Relaxed crystal structures

KTlBi2S4 (Imma), relaxed in r2SCAN+rVV10:
{"group": "Imma", "cell": {"a": 8.409, "b": 8.46, "c": 11.927}, "sites": [["Tl", "4a", 0, 0, 0], ["K", "4d", 0.25, 0.25, 0.75], ["Bi", "4b", 0, 0, 0.5], ["Bi", "4c", 0.25, 0.25, 0.25], ["S", "8h", 0, 0.0218, 0.2612], ["S", "8i", 0.2719, 0.25, 0.0106]]}

KTlBi2S4 (P2/m), relaxed in r2SCAN+rVV10:
{"group": "P2/m", "cell": {"a": 7.096, "b": 4.1, "c": 7.733, "beta": 107.83}, "sites": [["Tl", "1a", 0, 0, 0], ["K", "1e", 0.5, 0.5, 0], ["Bi", "1f", 0, 0.5, 0.5], ["Bi", "1g", 0.5, 0, 0.5], ["S", "2m", 0.2386, 0, 0.7134], ["S", "2n", 0.737, 0.5, 0.7135]]}

NaTlBi2S4 (P2/m), relaxed in r2SCAN+rVV10:
{"group": "P2/m", "cell": {"a": 7.073, "b": 4.076, "c": 7.426, "beta": 108.46}, "sites": [["Tl", "1a", 0, 0, 0], ["Na", "1e", 0.5, 0.5, 0], ["Bi", "1f", 0, 0.5, 0.5], ["Bi", "1g", 0.5, 0, 0.5], ["S", "2m", 0.2479, 0, 0.727], ["S", "2n", 0.7354, 0.5, 0.7231]]}

NaTlBi2S4 (C2/m), relaxed in r2SCAN+rVV10:
{"group": "I2/m", "cell": {"a": 7.181, "b": 4.067, "c": 14.555, "beta": 108.42}, "sites": [["Tl", "2a", 0, 0, 0], ["Na", "2c", 0, 0, 0.5], ["Bi", "4i", 0.5069, 0, 0.2488], ["S", "4i", 0.2186, 0, 0.3614], ["S", "4i", 0.2641, 0, 0.8671]]}

TlBiS2 (P63/mmc), relaxed in r2SCAN+rVV10:
{"group": "P6_3/mmc", "cell": {"a": 4.077, "c": 14.838}, "sites": [["Bi", "2a", 0, 0, 0], ["Tl", "2d", "1/3", "2/3", 0.75], ["S", "4f", "1/3", "2/3", 0.1063]]}

KBiS2 (P63/mmc), relaxed in r2SCAN+rVV10:
{"group": "P6_3/mmc", "cell": {"a": 4.091, "c": 14.827}, "sites": [["Bi", "2a", 0, 0, 0], ["K", "2d", "1/3", "2/3", 0.75], ["S", "4f", "1/3", "2/3", 0.1067]]}

TlBiS2 (R3m), relaxed in r2SCAN+rVV10:
{"group": "R3m", "cell": {"a": 4.05, "c": 22.779}, "sites": [["Bi", "3a", 0, 0, 0], ["Tl", "3a", 0, 0, 0.1721], ["S", "3a", 0, 0, 0.4013], ["S", "3a", 0, 0, 0.5942]]}

TlBiS2 (R3m), relaxed in r2SCAN:
{"group": "R3m", "cell": {"a": 4.081, "c": 22.983}, "sites": [["Bi", "3a", 0, 0, 0], ["Tl", "3a", 0, 0, 0.1736], ["S", "3a", 0, 0, 0.3997], ["S", "3a", 0, 0, 0.5944]]}
